Relaxed crystal structures

Ag4Se (P-3m1), relaxed in r2SCAN+rVV10:
{"group": "P-3m1", "cell": {"a": 2.905, "c": 12.406}, "sites": [["Ag", "2c", 0, 0, 0.2184], ["Ag", "2d", "1/3", "2/3", 0.4054], ["Se", "1a", 0, 0, 0]]}

Ag4Se (P-6), relaxed in r2SCAN+rVV10:
{"group": "P-6", "cell": {"a": 4.912, "c": 4.734}, "sites": [["Ag", "3j", 0.3312, 0.0007, 0], ["Ag", "1f", "2/3", "1/3", 0.5], ["Se", "1d", "1/3", "2/3", 0.5]]}

Ag4Se (P21/c), relaxed in r2SCAN+rVV10:
{"group": "P2_1/c", "cell": {"a": 10.774, "b": 4.131, "c": 8.245, "beta": 90.13}, "sites": [["Ag", "4e", 0, 0.2494, 0.1251], ["Ag", "4e", 0.1864, 0.7451, 0.1255], ["Ag", "4e", 0.1868, 0.2492, 0.8755], ["Ag", "4e", 0.3806, 0.7476, 0.8763], ["Se", "4e", 0.3679, 0.2276, 0.126]]}

Ag2Se (P4/nmm), relaxed in r2SCAN+rVV10:
{"group": "P4/nmm", "origin": 1, "cell": {"a": 4.18, "c": 6.699}, "sites": [["Ag", "2a", 0, 0, 0], ["Ag", "2c", 0, 0.5, 0.3116], ["Se", "2c", 0, 0.5, 0.7172]]}

Ag4Se (P4/nmm), relaxed in r2SCAN+rVV10:
{"group": "P4/nmm", "origin": 1, "cell": {"a": 4.133, "c": 86.232}, "sites": [["Ag", "2a", 0, 0, 0], ["Ag", "2b", 0, 0, 0.5], ["Ag", "4f", 0, 0, 0.0787], ["Ag", "4f", 0, 0, 0.1574], ["Ag", "4f", 0, 0, 0.2361], ["Ag", "4f", 0, 0, 0.3144], ["Ag", "4f", 0, 0, 0.3608], ["Ag", "4f", 0, 0, 0.4071], ["Ag", "4f", 0, 0, 0.4536], ["Ag", "2c", 0, 0.5, 0.0246], ["Ag", "2c", 0, 0.5, 0.1034], ["Ag", "2c", 0, 0.5, 0.182], ["Ag", "2c", 0, 0.5, 0.2606], ["Ag", "2c", 0, 0.5, 0.9459], ["Ag", "2c", 0, 0.5, 0.8672], ["Ag", "2c", 0, 0.5, 0.7886], ["Ag", "2c", 0, 0.5, 0.7098], ["Ag", "2c", 0, 0.5, 0.3376], ["Ag", "2c", 0, 0.5, 0.3839], ["Ag", "2c", 0, 0.5, 0.4304], ["Ag", "2c", 0, 0.5, 0.4768], ["Ag", "2c", 0, 0.5, 0.6624], ["Ag", "2c", 0, 0.5, 0.616], ["Ag", "2c", 0, 0.5, 0.5696], ["Ag", "2c", 0, 0.5, 0.5232], ["Se", "2c", 0, 0.5, 0.0564], ["Se", "2c", 0, 0.5, 0.1351], ["Se", "2c", 0, 0.5, 0.2138], ["Se", "2c", 0, 0.5, 0.2919], ["Se", "2c", 0, 0.5, 0.9777], ["Se", "2c", 0, 0.5, 0.8989], ["Se", "2c", 0, 0.5, 0.8202], ["Se", "2c", 0, 0.5, 0.7415]]}

Ag4Se (P21), relaxed in r2SCAN+rVV10:
{"group": "P2_1", "cell": {"a": 7.959, "b": 4.213, "c": 44.725, "beta": 89.55}, "sites": [["Ag", "2a", 0.124, 0.522, 0.0029], ["Ag", "2a", 0.5599, 0.2981, 0.0211], ["Se", "2a", 0.3394, 0.8592, 0.0385], ["Se", "2a", 0.8382, 0.5992, 0.0404], ["Ag", "2a", 0.0596, 0.1616, 0.0574], ["Ag", "2a", 0.6208, 0.9413, 0.076], ["Ag", "2a", 0.3717, 0.4394, 0.082], ["Ag", "2a", 0.9366, 0.6603, 0.0993], ["Se", "2a", 0.1525, 0.1014, 0.1173], ["Se", "2a", 0.6558, 0.3651, 0.1193], ["Ag", "2a", 0.43, 0.7995, 0.1365], ["Ag", "2a", 0.8637, 0.0036, 0.1541], ["Ag", "2a", 0.1158, 0.5096, 0.1615], ["Ag", "2a", 0.5555, 0.3076, 0.1781], ["Se", "2a", 0.3304, 0.8724, 0.1957], ["Se", "2a", 0.8356, 0.5987, 0.1992], ["Ag", "2a", 0.0401, 0.1296, 0.215], ["Ag", "2a", 0.618, 0.9378, 0.2316], ["Ag", "2a", 0.3678, 0.4431, 0.2374], ["Ag", "2a", 0.9066, 0.7179, 0.2642], ["Se", "2a", 0.1278, 0.2045, 0.2739], ["Se", "2a", 0.6237, 0.3444, 0.2761], ["Ag", "2a", 0.1334, 0.7896, 0.319], ["Ag", "2a", 0.6343, 0.8164, 0.3179], ["Ag", "2a", 0.379, 0.3014, 0.3184], ["Ag", "2a", 0.8853, 0.3037, 0.3186], ["Ag", "2a", 0.1319, 0.3025, 0.364], ["Ag", "2a", 0.6309, 0.3043, 0.3636], ["Ag", "2a", 0.382, 0.8015, 0.3639], ["Ag", "2a", 0.8797, 0.8028, 0.3641], ["Ag", "2a", 0.129, 0.8036, 0.4095], ["Ag", "2a", 0.6286, 0.8026, 0.4095], ["Ag", "2a", 0.3798, 0.302, 0.4093], ["Ag", "2a", 0.8788, 0.3025, 0.4092], ["Ag", "2a", 0.1272, 0.3034, 0.4545], ["Ag", "2a", 0.6273, 0.3025, 0.4546], ["Ag", "2a", 0.3768, 0.8021, 0.4548], ["Ag", "2a", 0.8768, 0.8029, 0.4547], ["Ag", "2a", 0.1246, 0.8029, 0.5001], ["Ag", "2a", 0.625, 0.8025, 0.5001]]}

Ag2Se (Pnma), relaxed in r2SCAN+rVV10:
{"group": "Pnma", "cell": {"a": 13.176, "b": 4.19, "c": 4.182}, "sites": [["Ag", "4c", 0.0853, 0.25, 0.1114], ["Ag", "4c", 0.2474, 0.25, 0.6121], ["Se", "4c", 0.3924, 0.25, 0.1512]]}

Ag4Se (Pmn21), relaxed in r2SCAN+rVV10:
{"group": "Pmn2_1", "cell": {"a": 4.14, "b": 85.687, "c": 4.119}, "sites": [["Ag", "2a", 0.5, 0.0004, 0.107], ["Se", "2a", 0, 0.0223, 0.1434], ["Ag", "2a", 0.5, 0.026, 0.6117], ["Ag", "2a", 0, 0.0523, 0.3834], ["Se", "2a", 0.5, 0.056, 0.8517], ["Ag", "2a", 0, 0.0779, 0.8879], ["Ag", "2a", 0.5, 0.0787, 0.3877], ["Se", "2a", 0, 0.1006, 0.3515], ["Ag", "2a", 0.5, 0.1042, 0.8829], ["Ag", "2a", 0, 0.1305, 0.1108], ["Se", "2a", 0.5, 0.1342, 0.6424], ["Ag", "2a", 0, 0.1561, 0.6067], ["Ag", "2a", 0.5, 0.1569, 0.1071], ["Se", "2a", 0, 0.1789, 0.1431], ["Ag", "2a", 0.5, 0.1824, 0.612], ["Ag", "2a", 0, 0.2087, 0.381], ["Se", "2a", 0.5, 0.2125, 0.8504], ["Ag", "2a", 0, 0.2344, 0.8836], ["Ag", "2a", 0.5, 0.235, 0.3835], ["Se", "2a", 0, 0.2572, 0.3501], ["Ag", "2a", 0.5, 0.2601, 0.8818], ["Ag", "2a", 0, 0.2878, 0.1703], ["Se", "2a", 0.5, 0.2905, 0.6855], ["Ag", "2a", 0, 0.3128, 0.6762], ["Ag", "2a", 0.5, 0.3129, 0.176], ["Ag", "2a", 0, 0.3363, 0.1768], ["Ag", "2a", 0.5, 0.3363, 0.6752], ["Ag", "2a", 0, 0.3597, 0.6765], ["Ag", "2a", 0.5, 0.3597, 0.1754], ["Ag", "2a", 0, 0.383, 0.1763], ["Ag", "2a", 0.5, 0.383, 0.6756], ["Ag", "2a", 0, 0.4064, 0.6762], ["Ag", "2a", 0.5, 0.4064, 0.1758], ["Ag", "2a", 0, 0.4298, 0.1761], ["Ag", "2a", 0.5, 0.4298, 0.6758], ["Ag", "2a", 0, 0.4532, 0.676], ["Ag", "2a", 0.5, 0.4532, 0.1758], ["Ag", "2a", 0, 0.4766, 0.176], ["Ag", "2a", 0.5, 0.4766, 0.6759], ["Ag", "2a", 0, 0.5, 0.6759]]}

Ag4Se (P-1), relaxed in r2SCAN+rVV10:
{"group": "P-1", "cell": {"a": 4.888, "b": 4.895, "c": 9.598, "alpha": 95.97, "beta": 85.23, "gamma": 118.81}, "sites": [["Ag", "2i", 0.3187, 0.02, 0.1215], ["Ag", "2i", -0.0147, 0.3466, 0.1223], ["Ag", "2i", 0.6557, 0.6869, 0.1253], ["Se", "2i", 0.281, 0.7068, 0.3571], ["Ag", "2i", 0.6148, 0.3754, 0.3756]]}

Ag4Se (P21/c), relaxed in r2SCAN+rVV10:
{"group": "P2_1/c", "cell": {"a": 43.49, "b": 4.155, "c": 8.185, "beta": 88.63}, "sites": [["Ag", "4e", 0.0009, 0.2312, 0.3731], ["Se", "4e", 0.0451, 0.182, 0.1177], ["Ag", "4e", 0.05, 0.7315, 0.3603], ["Ag", "4e", 0.1075, 0.2686, 0.1613], ["Se", "4e", 0.1123, 0.818, 0.4034], ["Ag", "4e", 0.1567, 0.7668, 0.1492], ["Ag", "4e", 0.1583, 0.2325, 0.8964], ["Se", "4e", 0.2026, 0.1905, 0.6396], ["Ag", "4e", 0.2068, 0.7343, 0.8852], ["Ag", "4e", 0.2659, 0.258, 0.6562], ["Se", "4e", 0.2689, 0.8208, 0.9029], ["Ag", "4e", 0.315, 0.7519, 0.6481], ["Ag", "4e", 0.3156, 0.2392, 0.3982], ["Ag", "4e", 0.3615, 0.2505, 0.6423], ["Ag", "4e", 0.3615, 0.7496, 0.3926], ["Ag", "4e", 0.4077, 0.75, 0.6368], ["Ag", "4e", 0.4077, 0.2504, 0.3865], ["Ag", "4e", 0.4538, 0.2501, 0.6307], ["Ag", "4e", 0.4537, 0.7499, 0.381], ["Ag", "4e", 0.5001, 0.2499, 0.3749]]}

Ag4Se (I4/m), relaxed in r2SCAN+rVV10:
{"group": "I4/m", "cell": {"a": 6.688, "c": 4.01}, "sites": [["Ag", "8h", 0.1938, 0.4043, 0], ["Se", "2a", 0, 0, 0]]}

Ag4Se (Cmcm), relaxed in r2SCAN+rVV10:
{"group": "Cmcm", "cell": {"a": 4.134, "b": 20.947, "c": 4.144}, "sites": [["Ag", "4c", 0, 0.0456, 0.25], ["Ag", "4c", 0, 0.2504, 0.25], ["Ag", "4c", 0, 0.4523, 0.25], ["Ag", "4c", 0, 0.8557, 0.25], ["Se", "4c", 0, 0.6555, 0.25]]}

Ag4Se (P21/m), relaxed in r2SCAN+rVV10:
{"group": "P2_1/m", "cell": {"a": 4.14, "b": 4.146, "c": 42.636, "beta": 90.04}, "sites": [["Ag", "2e", -0.0318, 0.25, 0.2921], ["Ag", "2e", 0.2463, 0.25, 0.8133], ["Ag", "2e", 0.2473, 0.25, 0.907], ["Ag", "2e", 0.2495, 0.25, 0], ["Ag", "2e", 0.251, 0.25, 0.093], ["Ag", "2e", 0.254, 0.25, 0.1865], ["Ag", "2e", 0.2525, 0.25, 0.4998], ["Ag", "2e", 0.5314, 0.25, 0.6054], ["Ag", "2e", 0.4699, 0.25, 0.3425], ["Ag", "2e", 0.7342, 0.25, 0.4487], ["Ag", "2e", 0.7461, 0.25, 0.8603], ["Ag", "2e", 0.7484, 0.25, 0.9535], ["Ag", "2e", 0.7503, 0.25, 0.0466], ["Ag", "2e", 0.7518, 0.25, 0.1397], ["Ag", "2e", 0.7512, 0.25, 0.7633], ["Ag", "2e", 1.03, 0.25, 0.6564], ["Se", "2e", 0.5653, 0.25, 0.7019], ["Se", "2e", 0.7495, 0.25, 0.5447], ["Se", "2e", 0.7663, 0.25, 0.2313], ["Se", "2e", 0.9358, 0.25, 0.3876]]}
